Relaxed surfaces of Sr3SiO5 (P4/ncc)

Miller indices refer to the conventional cell with roughly a = 6.9 Å, c = 10.7 Å. A slab's termination, or an adsorbate's site, needn't be the most stable one. Unless it was free, the lattice is the bulk crystal's, which may come from another functional.

A (101) slab (40 O, 8 Si and 24 Sr atoms), relaxed in PBEsol with the first 30 atoms held:
72
Lattice="6.9243 0 0 0 12.7881 0 0 0 27.1031" pbc="T T F"
Sr 5.611 2.319 11.745
O 0.661 6.738 11.693
Sr 2.149 8.713 11.745
Sr 3.462 5.205 12.042
O 4.586 0.093 12.081
O 1.123 4.091 12.111
Si 0 5.289 12.096
Si 3.462 11.684 12.096
Sr 0 11.768 12.15
Sr 2.149 1.866 12.448
Sr 5.611 8.26 12.448
O 4.123 10.235 12.5
O 2.339 12.166 13.193
O 3.462 7.257 13.364
O 4.123 3.183 13.521
O 6.263 5.521 13.582
O 0 1.447 13.74
O 1.123 9.327 13.91
O 6.263 11.257 14.604
Sr 4.775 0.444 14.656
Sr 1.313 6.838 14.656
Si 3.462 3.415 15.007
O 2.339 4.613 14.992
O 5.801 8.611 15.022
Sr 3.462 9.725 14.953
Si 0 9.809 15.007
Sr 0 3.499 15.061
O 2.801 1.967 15.41
Sr 4.775 6.386 15.358
Sr 1.313 12.78 15.358
O 0.026 5.049 8.269
O 4.906 7.865 8.268
O 1.456 0.417 8.371
Sr 4.917 4.251 8.761
O 6.067 2.003 8.934
Sr 1.255 10.707 8.939
O 2.37 8.527 8.971
Sr 0.23 7.103 9.063
Si 0.086 0.692 9.229
O 3.065 5.862 9.176
Si 3.614 7.408 9.166
O 6.043 12.117 9.154
Sr 3.749 0.716 9.306
Sr 1.332 3.663 9.44
Sr 4.845 9.988 9.634
O 3.442 2.737 10.379
O 2.882 11.439 10.56
O 4.148 7.763 10.697
O 6.922 9.708 10.726
O 0.586 0.932 10.796
O 5.75 4.793 11.06
O 4.637 3.911 16.043
O 2.877 7.773 16.307
O 6.239 0.941 16.406
O 3.465 11.784 16.377
O 0.58 10.053 16.543
O 0.02 5.968 16.725
Sr 5.542 11.504 17.469
Sr 2.13 5.041 17.663
Sr 6.638 7.988 17.798
Si 6.773 1.296 17.937
O 0.397 2.842 17.927
Si 3.377 8.012 17.874
O 4.344 9.375 17.949
Sr 3.232 1.602 18.04
O 1.092 0.177 18.132
O 4.319 6.701 18.169
Sr 2.208 10.785 18.164
Sr 5.469 4.454 18.342
O 2.006 8.288 18.732
O 5.481 0.84 18.835
O 3.436 3.656 18.834

A (100) slab (40 O, 8 Si and 24 Sr atoms), relaxed in PBEsol with the first 28 atoms held:
72
Lattice="6.9243 0 0 0 10.7512 0 0 0 28.413" pbc="T T F"
O 2.339 0.999 11.814
O 4.586 6.375 11.814
Si 3.462 0 12.475
Sr 0 0.1 12.475
O 0 3.035 12.475
Si 3.462 5.376 12.475
Sr 0 5.476 12.475
O 0 8.411 12.475
O 4.586 0.999 13.137
O 2.339 6.375 13.137
O 4.123 4.376 13.599
O 2.801 9.752 13.599
Sr 2.149 2.688 13.789
Sr 4.775 8.063 13.789
Sr 5.611 2.688 14.624
Sr 1.313 8.063 14.624
O 0.661 0.999 14.814
O 6.263 6.375 14.814
O 1.123 4.376 15.276
O 5.801 9.752 15.276
Si 0 0 15.938
O 3.462 2.341 15.938
Sr 3.462 5.275 15.938
Si 0 5.376 15.938
O 3.462 7.716 15.938
Sr 3.462 10.651 15.938
O 5.801 4.376 16.599
O 1.123 9.752 16.599
Sr 5.639 2.328 7.833
Sr 1.285 7.704 7.833
O 1.412 5.222 8.081
O 5.512 10.597 8.081
O 1.054 0.972 8.217
O 5.87 6.347 8.217
Si 6.869 0.045 8.985
Si 0.056 5.421 8.985
O 3.736 2.401 9.065
Sr 3.647 5.37 9.08
O 3.188 7.776 9.065
Sr 3.277 10.745 9.08
O 6.293 4.004 9.456
O 0.632 9.38 9.456
Sr 1.426 2.683 10.2
Sr 5.498 8.059 10.2
O 6.402 0.983 10.263
O 0.522 6.359 10.263
Sr 4.893 2.692 11.205
Sr 2.031 8.068 11.205
O 2.856 4.393 11.309
O 4.068 9.769 11.309
O 6.319 0.983 17.104
O 0.606 6.358 17.104
Sr 1.431 2.683 17.208
Sr 5.493 8.059 17.208
Sr 4.888 2.693 18.213
O 2.94 4.392 18.15
Sr 2.036 8.068 18.213
O 3.984 9.768 18.15
O 2.831 1.371 18.957
O 4.094 6.747 18.957
Sr 0.185 0.006 19.333
O 0.274 2.975 19.348
Sr 6.739 5.381 19.333
O 6.65 8.351 19.348
Si 3.406 5.33 19.428
Si 3.518 10.706 19.428
O 4.516 4.404 20.196
O 2.408 9.78 20.196
O 4.874 0.154 20.332
O 2.05 5.53 20.332
Sr 2.177 3.048 20.58
Sr 4.747 8.423 20.58

A (111) slab (60 O, 12 Si and 36 Sr atoms), relaxed in PBEsol with the first 52 atoms held:
108
Lattice="9.7925 0 0 4.8963 11.8137 0 0 0 30.2363" pbc="T T F"
O 2.448 4.61 11.92
O 8.531 0.06 12.179
O 10.119 2.266 12.156
O 10.119 8.141 12.225
Sr 4.896 4.049 12.314
Sr 7.344 6.649 12.849
O 6.158 11.602 12.773
Si 4.896 0.834 12.89
Si 9.793 0.834 12.89
Sr 12.241 6.832 12.932
O 3.634 1.878 13.007
Sr 4.896 9.431 13.466
O 6.158 1.607 13.602
O 9.466 5.339 13.556
O 9.466 11.215 13.624
O 7.344 8.87 13.86
Sr 1.857 3.28 14.004
Sr 7.935 3.28 14.004
O 12.241 9.503 14.148
O 6.158 4.952 14.407
O 4.569 7.158 14.384
O 9.466 1.22 14.453
Sr 9.793 8.942 14.542
O 3.634 4.681 15.001
Si 4.896 5.726 15.118
Si 9.793 5.726 15.118
Sr 7.344 11.541 15.077
O 11.054 6.771 15.235
Sr 12.241 11.724 15.16
Sr 4.896 2.51 15.694
O 8.531 6.5 15.83
O 5.223 10.232 15.784
O 10.119 4.293 15.852
O 2.448 1.949 16.088
Sr 6.753 8.172 16.232
Sr 12.832 8.172 16.232
O 7.344 2.581 16.376
O 5.223 0.237 16.612
O 8.531 9.844 16.635
O 5.223 6.112 16.681
Sr 9.793 2.02 16.77
O 11.054 9.573 17.229
Sr 2.448 4.62 17.305
Si 4.896 10.618 17.346
Si 9.793 10.618 17.346
Sr 7.344 4.802 17.388
O 13.427 11.663 17.463
Sr 9.793 7.402 17.922
O 4.569 3.31 18.012
O 4.569 9.186 18.08
O 6.158 11.392 18.058
O 12.241 6.841 18.316
O 4.985 4.451 7.974
O 6.001 1.857 8.429
O 3.356 2.194 8.43
Si 4.795 2.948 8.584
Sr 12.133 8.825 8.871
Sr 9.418 11.682 8.886
O 4.43 7.595 9.12
Sr 6.647 5.337 9.571
Sr 3.255 5.359 9.578
O 12.473 10.964 9.56
O 9.845 9.167 9.849
O 7.303 11.531 9.929
O 11.059 6.766 10.03
O 4.779 3.357 10.219
Sr 5.042 10.921 10.166
Sr 7.141 1.625 10.516
O 8.484 6.775 10.592
Si 9.835 7.71 10.63
Si 4.792 7.81 10.697
Sr 2.617 1.896 10.761
O 5.987 8.836 11.087
O 5.151 0.448 11.308
Sr 9.818 4.653 11.306
O 5.126 6.296 11.282
O 13.25 8.477 11.401
O 7.455 4.009 11.459
Sr 7.97 10.081 11.725
Sr 11.606 10.244 11.837
Sr 3.083 1.207 18.4
Sr 6.719 1.371 18.512
O 1.438 2.974 18.835
O 7.234 7.442 18.777
Sr 4.871 6.799 18.93
O 9.538 11.004 18.928
O 9.563 5.155 18.954
O 8.701 2.615 19.149
Si 9.897 3.642 19.539
Sr 12.072 9.556 19.475
Si 4.854 3.742 19.606
O 6.204 4.677 19.645
Sr 7.547 9.826 19.721
O 9.91 8.095 20.017
Sr 9.647 0.531 20.07
O 3.63 4.685 20.206
O 12.282 11.734 20.307
O 4.844 2.285 20.387
O 2.216 0.488 20.676
Sr 8.042 6.114 20.665
Sr 11.434 6.093 20.659
O 10.259 3.857 21.116
Sr 2.556 2.627 21.365
Sr 10.167 11.583 21.35
Si 9.894 8.504 21.653
O 11.333 9.258 21.806
O 8.688 9.595 21.808
O 9.704 7.001 22.262

A (114) slab (100 O, 20 Si and 60 Sr atoms), relaxed in PBEsol with the first 64 atoms held:
180
Lattice="9.7925 0 0 0 22.3419 0 0 0 27.7908" pbc="T T F"
O 9.466 11.053 11.808
O 5.223 22.224 11.808
O 6.158 10.233 12.258
O 8.531 21.404 12.258
O 2.448 1.567 12.413
Sr 4.896 2.252 12.433
O 9.466 5.799 12.412
O 2.448 12.738 12.413
Sr 0 13.423 12.433
O 5.223 16.97 12.412
Sr 7.344 7.271 12.63
O 3.634 9.66 12.572
Sr 7.344 18.442 12.63
O 1.262 20.831 12.572
Sr 2.448 7.368 12.805
Sr 2.448 18.539 12.805
O 6.158 4.979 12.862
O 8.531 16.15 12.862
Sr 0 1.216 13.002
O 7.344 1.901 13.022
O 0.327 8.84 13.022
Sr 4.896 12.387 13.002
O 7.344 13.072 13.022
O 4.569 20.011 13.022
O 3.634 4.406 13.177
O 1.262 15.577 13.177
O 0.327 3.587 13.627
O 4.569 14.758 13.627
Si 0 5.174 13.895
Si 4.896 5.174 13.895
Sr 1.857 10.759 13.895
Sr 7.935 10.759 13.895
Si 0 16.345 13.895
Si 4.896 16.345 13.895
Sr 3.039 21.93 13.895
Sr 6.753 21.93 13.895
O 4.569 6.761 14.164
O 0.327 17.932 14.164
O 1.262 5.941 14.614
O 3.634 17.112 14.614
O 4.569 1.507 14.768
O 7.344 8.446 14.769
Sr 4.896 9.131 14.789
O 0.327 12.678 14.768
O 7.344 19.617 14.769
Sr 0 20.302 14.789
O 8.531 5.368 14.929
O 6.158 16.539 14.929
Sr 2.448 2.979 14.986
Sr 2.448 14.15 14.986
O 1.262 0.687 15.218
Sr 7.344 3.076 15.161
O 3.634 11.858 15.218
Sr 7.344 14.247 15.161
O 5.223 4.548 15.379
Sr 0 8.095 15.358
O 2.448 8.78 15.378
O 9.466 15.719 15.379
Sr 4.896 19.266 15.358
O 2.448 19.951 15.378
O 8.531 0.114 15.533
O 6.158 11.285 15.533
O 9.466 10.466 15.983
O 5.223 21.637 15.983
O 2.347 21.155 7.789
Sr 0.277 22.312 7.761
Sr 4.755 21.513 7.88
O 5.071 3.986 8.165
Sr 7.405 4.201 8.212
O 9.554 15.123 8.175
Sr 7.215 15.342 8.222
O 7.13 21.357 8.235
O 8.56 2.034 8.305
O 6.2 13.159 8.387
O 1.357 1.9 8.756
O 4.814 1.226 8.871
O 3.446 13.193 8.935
O 9.651 12.34 8.974
Si 9.773 2.567 9.268
Si 4.93 2.798 9.254
Si 4.933 13.629 9.298
Si 9.672 13.932 9.261
Sr 7.903 19.492 9.332
O 9.684 4.221 9.425
Sr 6.743 8.407 9.427
Sr 1.905 19.507 9.39
Sr 2.998 8.295 9.463
O 5.052 15.304 9.529
O 7.233 6.187 9.606
O 7.387 17.234 9.729
O 4.678 9.891 9.97
O 0.281 21.323 10.023
Sr 7.281 0.588 10.103
Sr 9.785 6.489 10.149
Sr 4.907 17.592 10.138
Sr 2.694 0.566 10.246
O 6.339 2.982 10.175
Sr 2.027 11.876 10.153
Sr 7.41 11.998 10.266
O 8.325 14.224 10.258
O 3.787 3.159 10.365
O 1.064 14.28 10.35
O 3.789 20.5 10.36
O 1.226 9.218 10.473
Sr 4.883 5.42 10.575
O 2.488 6.333 10.561
Sr -0.001 16.572 10.553
O 2.469 17.474 10.587
O 9.492 2.073 10.818
O 8.519 8.638 10.861
O 5.293 13.131 10.851
O 6.205 19.773 10.934
O 9.536 19.078 11.181
O 5.231 7.833 11.296
Sr 3.054 14.94 11.359
Sr 1.841 3.78 11.463
Si 9.783 9.478 11.53
Si 4.945 20.627 11.531
Si 0.002 20.678 11.53
Si 4.905 9.472 11.553
Sr 7.983 3.767 11.698
Sr 6.659 15.015 11.692
Sr 6.706 6.58 16.093
Sr 8.029 17.675 16.098
Si 9.784 0.875 16.238
Si 4.906 0.869 16.261
Sr 3.055 6.568 16.328
Si 4.894 12.011 16.261
Si 9.744 12.062 16.26
Sr 1.843 17.749 16.432
O 9.457 2.515 16.494
O 5.153 13.611 16.61
O 6.17 1.709 16.93
O 8.484 12.916 16.857
O 9.396 19.558 16.94
O 5.197 8.275 16.972
O 2.409 4.014 17.23
Sr 0.013 4.927 17.216
O 2.427 15.215 17.204
Sr 4.897 16.117 17.238
O 3.67 1.129 17.317
O 1.11 7.188 17.426
O 1.108 12.189 17.431
O 3.833 18.41 17.441
Sr 2.202 9.781 17.545
O 6.363 18.465 17.533
Sr 7.279 20.691 17.525
Sr 4.904 3.858 17.642
O 8.35 7.366 17.616
Sr 2.87 20.813 17.638
Sr 7.407 9.759 17.688
Sr 9.782 15.097 17.653
O 0.219 0.456 17.821
O 4.616 11.366 17.768
O 7.301 15.455 18.062
O 7.456 4.16 18.185
Sr 1.898 2.053 18.328
O 9.637 17.385 18.262
Sr 7.946 1.94 18.364
O 5.004 6.127 18.366
Sr 2.991 13.182 18.401
Si 9.759 7.55 18.537
Si 4.916 7.78 18.522
Sr 6.786 13.197 18.458
Si 5.017 18.757 18.53
Si 9.756 19.06 18.493
O 5.038 20.349 18.817
O 0.082 9.121 18.919
O 1.45 19.496 18.856
O 3.539 8.447 19.035
O 8.489 19.53 19.404
O 6.129 8.314 19.486
Sr 7.284 6.146 19.579
O 9.618 6.361 19.626
O 7.559 11.332 19.556
Sr 7.474 17.347 19.569
O 5.135 17.566 19.615
Sr 0.142 11.176 19.91
Sr 4.619 10.378 20.03
O 2.549 11.534 20.001

A (111) slab (60 O, 12 Si and 36 Sr atoms), relaxed in PBEsol:
108
Lattice="9.7925 0 0 4.8963 11.8137 0 0 0 28.8508" pbc="T T F"
O 9.846 8.115 7.633
Si 9.739 9.603 8.078
Sr 2.546 3.684 8.313
Sr 4.963 6.381 8.416
O 8.373 10.358 8.386
O 10.255 2.39 8.453
O 11.057 10.415 8.462
O 2.538 5.935 8.756
Sr 1.736 0.222 9.01
Sr 7.962 0.272 9.086
O 4.926 4.13 9.129
Sr 9.619 6.248 9.136
O 7.182 6.684 9.156
O 4.861 10.389 9.367
O 3.666 1.799 9.52
O 6.271 1.831 10.001
Si 4.922 2.743 10.019
Si 9.882 2.854 9.991
Sr 6.976 8.864 10.039
Sr 12.421 8.812 10.051
O 8.824 4.075 10.193
Sr 9.734 11.479 10.506
O 4.623 7.399 10.615
O 1.487 3.475 10.655
O 9.41 1.478 10.765
Sr 6.817 5.135 11.008
O 9.335 9.068 11.141
O 12.195 10.986 11.138
Sr 3.034 5.358 11.182
O 7.26 11.422 11.211
O 10.981 6.978 11.31
O 4.664 3.281 11.567
Sr 4.877 11.015 11.735
Si 9.728 7.742 12.044
O 8.503 6.655 12.109
Sr 2.547 1.855 12.226
Si 4.88 7.728 12.215
Sr 7.282 1.719 12.274
O 6.099 8.797 12.426
Sr 9.823 4.516 12.69
O 4.987 0.384 12.836
O 3.555 8.48 12.837
O 5.198 6.288 12.911
O 7.378 4.001 13.201
Sr 7.974 10.127 13.301
Sr 11.617 10.224 13.389
O 2.425 4.679 13.478
O 10.156 2.247 13.649
O 10.064 8.258 13.582
O 8.532 0.066 13.903
Sr 4.879 4.07 13.873
O 6.198 11.573 14.248
Sr 7.387 6.593 14.32
Si 4.81 0.824 14.409
Si 9.878 0.844 14.442
Sr 12.198 6.887 14.531
O 3.595 1.908 14.603
O 6.156 1.601 14.947
Sr 4.913 9.411 14.977
O 9.429 11.234 15.202
O 9.521 5.223 15.269
O 7.368 8.802 15.373
Sr 7.968 3.257 15.462
Sr 1.818 3.354 15.55
O 12.207 9.479 15.65
O 4.594 7.193 15.939
O 9.701 1.283 16.015
O 6.238 5.001 16.014
Sr 9.762 8.964 16.161
O 3.694 4.684 16.425
Si 4.913 5.753 16.636
Sr 7.245 11.626 16.625
Sr 12.303 11.762 16.577
O 11.082 6.826 16.742
Si 9.857 5.739 16.807
Sr 4.916 2.466 17.116
O 5.129 10.2 17.284
O 8.604 6.503 17.541
O 2.532 2.059 17.64
O 7.39 2.495 17.712
O 10.25 4.413 17.71
Sr 6.759 8.123 17.669
Sr 12.768 8.346 17.843
O 5.278 0.189 18.085
O 5.169 6.081 18.235
O 8.305 10.006 18.196
Sr 9.851 2.002 18.345
O 10.761 9.405 18.658
Sr 2.817 4.617 18.812
Sr 7.164 4.669 18.8
Si 4.87 10.738 18.832
O 13.314 11.65 18.85
Si 9.703 10.627 18.86
O 6.126 11.682 19.331
O 4.932 3.092 19.484
O 12.403 6.797 19.695
Sr 9.966 7.233 19.715
O 4.866 9.351 19.722
Sr 3.161 1.445 19.841
Sr 6.727 1.395 19.765
O 7.254 7.546 20.095
O 8.528 3.066 20.389
Sr 4.829 7.1 20.435
O 9.33 11.091 20.398
O 1.419 3.123 20.465
Sr 7.246 9.797 20.538
Si 9.846 3.877 20.773
O 9.739 5.366 21.218

A (213) slab (100 O, 20 Si and 60 Sr atoms), relaxed in PBEsol with the first 86 atoms held:
180
Lattice="14.5424 0 0 3.297 15.1282 0 0 0 29.2185" pbc="T T F"
O 13.631 8.031 12.011
O 11.327 10.209 12.039
O 15.109 2.955 12.146
Sr 3.915 7.671 12.105
Sr 11.186 7.671 12.105
O 14.261 11.408 12.131
O 15.738 6.332 12.266
O 14.701 13.974 12.266
O 12.034 2.223 12.386
O 16.178 8.898 12.401
Sr 4.711 12.634 12.428
Sr 11.982 12.634 12.428
O 4.762 2.857 12.543
O 4.57 10.097 12.493
O 16.808 12.275 12.521
Sr 2.664 4.392 12.711
Sr 9.936 4.392 12.711
O 9.537 12.909 12.678
O 6.99 13.858 12.735
Sr 6.226 4.982 12.786
Sr 13.645 4.95 12.917
O 8.467 8.782 12.87
Si 7.948 12.53 12.852
Si 15.22 12.53 12.852
O 4.056 14.963 13.211
O 11.841 14.851 13.665
Si 4.651 2.156 14.023
Si 11.923 2.156 14.023
O 4.133 5.903 14.005
Sr 13.497 9.736 13.958
O 5.61 0.827 14.14
Sr 6.374 9.704 14.089
O 3.063 1.776 14.198
Sr 2.664 10.294 14.165
Sr 9.936 10.294 14.165
O 7.837 11.828 14.333
Sr 0.618 2.051 14.448
Sr 7.889 2.051 14.448
O 10.334 2.411 14.354
O 8.03 4.589 14.382
O 10.964 5.788 14.474
O 15.109 12.463 14.489
O 12.441 0.712 14.609
O 11.404 8.354 14.609
O 12.881 3.278 14.744
O 12.034 11.731 14.729
O 1.273 4.477 14.836
Sr 8.685 7.014 14.771
Sr 15.956 7.014 14.771
O 13.511 6.655 14.864
O 4.762 12.365 14.886
O 6.24 7.289 15.021
O 3.693 8.238 15.078
Sr 9.936 13.9 15.054
Sr 17.207 13.9 15.054
Sr 6.226 14.49 15.13
O 5.17 3.162 15.213
Si 4.651 6.91 15.195
Si 11.923 6.91 15.195
Sr 13.645 14.458 15.261
O 15.301 9.343 15.554
O 8.544 9.231 16.008
O 0.836 0.283 16.348
Sr 10.2 4.116 16.301
Sr 3.077 4.083 16.432
Si 4.651 11.664 16.367
Si 11.923 11.664 16.367
Sr 6.639 4.673 16.508
Sr 13.91 4.673 16.508
O 5.61 10.335 16.483
O 3.063 11.284 16.541
O 4.54 6.208 16.676
O 10.334 11.919 16.697
O 8.03 14.097 16.725
O 7.667 0.167 16.818
O 11.812 6.843 16.832
Sr 7.889 11.559 16.791
Sr 15.16 11.559 16.791
O 8.107 2.734 16.952
O 12.441 10.22 16.953
Sr 5.388 1.394 17.114
Sr 12.659 1.394 17.114
O 8.737 6.11 17.072
O 12.881 12.786 17.087
O 10.214 1.034 17.207
O 15.815 13.985 17.179
O 5.117 13.364 7.956
O 12.033 13.858 8.004
Sr 9.023 0.968 8.64
Sr 14.681 13.434 8.741
O 14.887 11.201 9.079
Sr 7.146 13.9 9.123
Si 4.197 13.13 9.248
O 9.548 13.213 9.306
Si 11.2 13.349 9.31
O 17.096 13.341 9.345
Sr 2.08 5.705 9.505
O 11.15 0.666 9.617
Sr 6.422 6.425 9.598
O 7.063 1.942 9.684
Sr 13.227 6.369 9.753
O 4.439 11.566 9.836
O 14.36 1.863 9.888
O 14.466 4.508 9.94
O 11.72 11.89 9.851
Sr 4.762 2.864 10.026
O 9.44 3.192 10.023
O 15.323 7.689 10.029
Sr 12 2.796 10.06
O 2.267 3.376 10.229
O 8.097 8.536 10.168
O 4.34 0.683 10.268
O 4.204 6.089 10.274
Sr 13.296 10.246 10.311
O 6.896 4.397 10.449
Sr 16.705 10.978 10.403
Si 7.89 3.067 10.54
Si 15.18 3.095 10.503
O 4.827 14.094 10.463
O 11.632 14.447 10.515
Sr 5.994 10.067 10.603
Sr 9.605 10.953 10.566
O 11.9 5.489 11.293
Sr 16.937 15.03 11.251
Sr 6.29 0.153 11.572
Si 7.998 7.822 11.655
Si 15.225 7.793 11.674
O 7.455 11.502 11.66
Sr 2.487 0.719 11.772
O 6.353 7.482 11.758
Sr 9.956 0.67 11.863
O 8.857 6.456 11.858
O 7.991 2.614 12.118
O 15.854 6.452 17.1
O 14.988 2.609 17.36
Sr 6.815 8.346 17.446
Sr 13.89 8.395 17.355
Si 8.62 1.272 17.544
O 2.949 1.583 17.461
Si 1.304 1.243 17.563
Sr 3.013 8.913 17.646
O 5.145 12.691 17.559
O 11.945 3.577 17.925
Sr 10.205 9.164 17.968
Sr 6.606 14.127 18.616
Si 1.413 5.998 18.678
Si 8.665 5.97 18.715
O 15.511 9.747 18.704
Sr 2.995 13.24 18.652
O 2.407 4.669 18.77
O 7.772 10.1 18.755
Sr 10.437 13.216 18.815
O 5.099 2.976 18.944
Sr 13.846 13.947 18.908
O 7.036 5.689 18.99
O 4.962 8.383 18.95
O 1.206 0.529 19.051
O 8.522 1.377 19.19
O 14.405 5.873 19.196
Sr 4.541 6.201 19.193
Sr 11.845 6.269 19.158
O 9.379 4.557 19.278
O 9.485 7.203 19.33
O 15.422 12.303 19.368
O 8.161 12.628 19.382
Sr 10.618 2.696 19.466
O 2.24 7.123 19.535
Sr 2.881 2.64 19.621
O 12.695 8.399 19.601
Sr 7.223 3.361 19.714
Si 15.942 10.845 19.909
O 10.047 10.852 19.874
O 3.051 10.98 19.913
Si 8.402 11.064 19.97
Sr 5.454 10.294 20.096
O 12.255 12.993 20.139
Sr 12.461 10.76 20.477
Sr 14.823 8.097 20.579
O 15.11 10.336 21.214
O 7.483 10.829 21.262

A (211) slab (80 O, 16 Si and 48 Sr atoms), relaxed in PBEsol with the first 60 atoms held:
144
Lattice="12.7881 0 0 -5.2895 13.5464 0 0 0 27.7611" pbc="T T F"
O 2.163 0.674 11.61
Si 10.913 2.807 11.649
Sr 1.79 9.627 11.621
Si 8.269 9.581 11.649
Sr 4.604 2.761 11.676
Sr 9.817 6.71 11.828
O -0.232 8.018 11.809
Sr 7.173 13.483 11.828
O 10.431 4.324 12.054
Sr 2.971 6.106 12.188
Sr 0.326 12.879 12.188
O 3.842 8.491 12.297
O 7.071 1.395 12.489
Sr 7.943 3.781 12.598
Sr 5.298 10.554 12.598
O 0.482 5.562 12.732
O 11.145 1.869 12.976
Sr 1.096 3.177 12.957
Sr -1.549 9.95 12.957
Si 2.645 0.306 13.137
Si 0 7.079 13.137
Sr 6.31 7.126 13.109
Sr 9.123 0.259 13.164
O 8.751 9.212 13.175
O -2.413 12.237 13.328
O 4.093 0.99 13.499
O 5.717 4.016 13.651
O 0.677 10.763 13.667
O 8.362 5.99 13.784
O -1.448 7.07 13.911
O 3.323 11.359 13.85
O 6.301 12.44 13.977
O 1.447 0.867 14.11
O 1.198 7.666 14.095
O 3.071 3.892 14.262
O 4.288 6.192 14.433
Si 4.519 4.577 14.624
Sr 10.829 4.624 14.597
O 5.912 9.217 14.586
Si 1.875 11.35 14.624
Sr 8.353 11.304 14.652
Sr 6.068 1.706 14.804
O 8.807 3.014 14.785
Sr 3.423 8.479 14.804
O 1.393 12.867 15.029
Sr 12.01 1.102 15.163
Sr 9.365 7.875 15.163
O 0.093 3.488 15.272
O -1.968 9.938 15.465
Sr 1.549 5.55 15.574
Sr -1.096 12.324 15.574
O 9.521 0.558 15.707
Sr 7.49 4.946 15.933
Sr 4.845 11.72 15.933
O 2.106 10.412 15.952
Sr 2.561 2.122 16.085
Si 9.039 2.075 16.112
Sr 0.084 8.802 16.14
Si 6.394 8.849 16.112
O 5.001 4.209 16.151
O 3.149 7.212 8.025
O 5.93 0.475 8.106
O 0.403 6.833 8.382
O 6.524 9.125 8.375
O 6.937 5.53 8.609
O -2.017 13.459 8.591
O 3.961 2.471 8.69
O 3.867 12.944 8.749
Si 4.538 0.926 8.821
Sr 3.607 4.892 8.831
Si 1.776 7.62 8.789
Sr 0.854 11.659 8.801
Sr 10.885 0.971 9.032
Sr 8.059 7.71 9.043
O 1.383 9.237 8.974
Sr 6.502 11.196 9.11
Sr 9.191 4.532 9.338
O -5.24 13.462 9.372
Sr 1.725 1.764 9.522
Sr -1.008 8.542 9.541
O -2.323 6.371 9.575
Sr 4.67 8.28 9.702
Sr 7.35 1.276 10.006
Si 6.51 5.176 10.136
O 4.31 10.622 10.166
Si 3.805 12.164 10.18
Sr 0.142 5.378 10.276
O 2.076 7.08 10.342
Sr -2.722 12.046 10.302
O 4.97 0.758 10.443
O 6.631 3.565 10.414
O 9.659 2.345 10.627
O 5.059 5.759 10.63
O -3.254 9.224 10.635
O -0.512 2.737 10.721
O -0.592 10.972 10.657
O 2.338 3.969 10.795
O 2.271 12.262 10.769
O 7.758 5.808 11.015
O 4.913 12.939 11.138
O 6.94 8.694 11.296
O 7.865 11.163 11.449
O 6.798 7.267 16.312
O 7.723 9.735 16.465
O 9.75 5.49 16.623
O 6.905 12.621 16.746
O 4.826 0.913 16.966
O 7.676 2.145 17.04
O -0.396 6.167 16.992
O 10.293 2.538 17.134
O 2.467 7.457 17.104
O 5.129 9.205 17.126
O -3.184 12.67 17.131
O 0.533 1.318 17.347
O 2.195 4.125 17.318
O -0.201 11.35 17.42
Sr 4.597 6.384 17.459
Sr 1.733 13.052 17.485
Si -1.931 6.265 17.581
O -2.435 7.807 17.595
Si -4.635 13.253 17.625
Sr -0.185 3.606 17.755
Sr -2.795 10.149 18.059
Sr 5.439 3.119 18.239
Sr 2.883 9.887 18.22
O 4.197 12.058 18.186
Sr 10.761 0.351 18.423
O 7.114 4.967 18.389
Sr 9.067 3.912 18.729
Sr 8.161 7.233 18.651
Sr 6.604 10.719 18.718
O 0.492 9.192 18.787
Si 2.626 3.956 18.94
Sr -1.732 13.537 18.93
O -1.992 5.485 19.012
Sr 1.02 6.771 18.96
Si 0.098 10.81 18.972
O 3.203 2.412 19.071
O 3.892 4.97 19.17
O 7.726 12.899 19.152
O 8.139 9.304 19.387
O 1.471 11.596 19.379
O 1.234 4.408 19.655
O -1.275 11.217 19.736
